Relaxed surfaces of NbRuSb (F-43m)

Miller indices refer to the conventional cell with roughly a = 6.2 Å. A slab's termination, or an adsorbate's site, needn't be the most stable one. Unless it was free, the lattice is the bulk crystal's, which may come from another functional.

A (111) slab (4 Nb, 4 Ru and 4 Sb atoms), relaxed in r2SCAN with the first 6 atoms held:
12
Lattice="4.3568 0 0 -2.1784 3.7731 0 0 0 27.2307" pbc="T T F"
Sb 2.178 1.258 10.947
Ru 0 0 11.837
Nb 0 2.515 12.726
Sb 0 0 14.505
Ru 0 2.515 15.394
Nb 2.178 1.258 16.283
Sb 0 2.515 7.527
Ru 2.178 1.258 8.32
Nb 0 0 9.152
Sb 0 2.515 18.094
Ru 2.178 1.258 18.939
Nb 0 0 19.707

A (110) slab (7 Nb, 7 Ru and 7 Sb atoms), relaxed in r2SCAN:
21
Lattice="4.3568 0 0 0 6.1615 0 0 0 27.8505" pbc="T T F"
Sb 0 3.231 7.189
Nb 0 0.024 7.543
Ru 2.178 1.513 7.55
Nb 2.178 3.018 9.492
Ru 0 4.643 9.544
Sb 2.178 6.114 9.627
Sb 0 3.072 11.726
Ru 2.178 1.522 11.76
Nb 0 6.152 11.764
Nb 2.178 3.07 13.925
Ru 0 4.609 13.925
Sb 2.178 6.144 13.925
Ru 2.178 1.522 16.091
Sb 0 3.072 16.124
Nb 0 6.152 16.087
Sb 2.178 6.114 18.224
Ru 0 4.643 18.307
Nb 2.178 3.018 18.358
Nb 0 0.024 20.307
Ru 2.178 1.513 20.3
Sb 0 3.231 20.661

A (100) slab (10 Nb, 10 Ru and 10 Sb atoms), relaxed in r2SCAN:
30
Lattice="6.1615 0 0 0 6.1615 0 0 0 30.1837" pbc="T T F"
Ru 1.54 4.621 7.753
Sb 3.259 0.178 8.789
Sb 5.984 2.903 8.789
Nb 2.97 3.191 9.046
Nb 0.111 6.051 9.046
Ru 1.54 1.54 10.491
Ru 4.621 4.621 10.492
Nb 3.086 0.005 11.979
Sb 6.16 0.002 12.04
Sb 3.082 3.079 12.04
Nb 6.156 3.076 11.979
Ru 4.621 1.54 13.544
Ru 1.54 4.621 13.553
Nb 0.002 0 15.092
Sb 3.082 0 15.092
Nb 3.079 3.081 15.092
Sb 6.16 3.081 15.092
Ru 1.54 1.54 16.63
Ru 4.621 4.621 16.639
Sb 3.082 3.082 18.144
Sb 6.16 6.16 18.144
Nb 6.156 3.085 18.205
Nb 3.086 6.157 18.205
Ru 4.621 1.54 19.692
Ru 1.54 4.621 19.692
Nb 0.111 0.11 21.138
Nb 2.97 2.971 21.138
Sb 5.984 3.259 21.395
Sb 3.259 5.984 21.395
Ru 1.54 1.54 22.43

A (331) slab (10 Nb, 10 Ru and 10 Sb atoms), relaxed in r2SCAN with the first 12 atoms held:
30
Lattice="4.3568 0 0 2.1784 9.4955 0 0 0 28.2086" pbc="T T F"
Sb 4.357 3.998 11.631
Ru 2.178 2.499 11.984
Nb 4.357 1 12.337
Sb 2.178 7.496 13.044
Ru 4.357 5.997 13.398
Nb 2.178 4.498 13.751
Sb 2.178 1.499 14.458
Ru 0 0 14.811
Nb 4.357 7.996 15.164
Sb 4.357 4.998 15.871
Ru 2.178 3.498 16.225
Nb 4.357 1.999 16.578
Sb 4.357 2.835 7.485
Ru 2.178 1.413 7.905
Nb 2.178 9.413 8.249
Sb 2.178 6.505 8.688
Ru 4.357 4.941 9.163
Nb 2.178 3.473 9.452
Sb 2.178 0.467 10.297
Ru 2.178 8.494 10.56
Nb 4.357 6.941 10.875
Sb 2.178 8.497 17.294
Ru 4.357 7.038 17.643
Nb 2.178 5.497 18.025
Sb 2.178 2.417 18.668
Ru 4.357 1.001 19.057
Nb 4.357 8.953 19.359
Ru 2.178 4.435 20.272
Sb 4.357 6.16 20.27
Nb 4.357 3.08 20.615

A (210) slab (20 Nb, 20 Ru and 20 Sb atoms), relaxed in r2SCAN:
60
Lattice="6.1615 0 0 0 13.7775 0 0 0 28.5575" pbc="T T F"
Sb 0.401 7.17 7.549
Ru 1.485 4.902 8.253
Ru 4.493 11.769 8.318
Sb 6.153 2.807 8.489
Sb 2.976 9.525 8.611
Nb 3.066 2.859 8.835
Nb 6.107 9.677 8.862
Nb 4.657 0.611 9.213
Ru 1.662 0.806 9.483
Ru 4.784 7.721 9.533
Nb 0.091 5.499 10.105
Sb 3.203 5.621 10.096
Sb 0.199 12.379 10.103
Nb 3.126 12.259 10.16
Ru 4.65 3.401 10.765
Ru 1.577 10.272 10.884
Nb 0.123 1.411 11.454
Nb 3.162 8.279 11.517
Sb 3.138 1.386 11.596
Sb 0.09 8.225 11.598
Ru 4.728 13.113 12.126
Ru 1.642 6.184 12.243
Sb 0.055 4.131 12.869
Nb 3.148 4.156 12.886
Nb 0.081 11.021 12.888
Sb 3.187 11.019 12.913
Ru 1.61 2.08 13.617
Ru 4.707 8.95 13.625
Sb 0.074 13.77 14.247
Nb 3.158 0.008 14.267
Nb 0.078 6.881 14.29
Sb 3.155 6.896 14.31
Ru 4.691 4.809 14.94
Ru 1.626 11.716 14.932
Sb 0.106 9.647 15.645
Nb 0.067 2.733 15.671
Sb 3.136 2.758 15.688
Nb 3.161 9.645 15.67
Ru 4.722 0.705 16.314
Ru 1.647 7.554 16.431
Sb 0.057 5.502 16.962
Nb 0.081 12.387 17.04
Sb 3.171 12.441 16.959
Nb 3.204 5.477 17.103
Ru 4.658 10.395 17.673
Ru 1.569 3.488 17.792
Nb 0.045 8.407 18.398
Sb 0.122 1.268 18.462
Nb 3.171 1.39 18.452
Sb 3.28 8.288 18.455
Ru 1.703 12.946 19.024
Ru 4.743 6.083 19.075
Nb 1.576 6.278 19.345
Nb 6.147 4.029 19.722
Nb 3.026 10.989 19.695
Sb 6.056 11.141 19.947
Sb 3.073 4.082 20.068
Ru 1.412 8.897 20.24
Ru 4.565 1.987 20.304
Sb 3.481 13.496 21.009
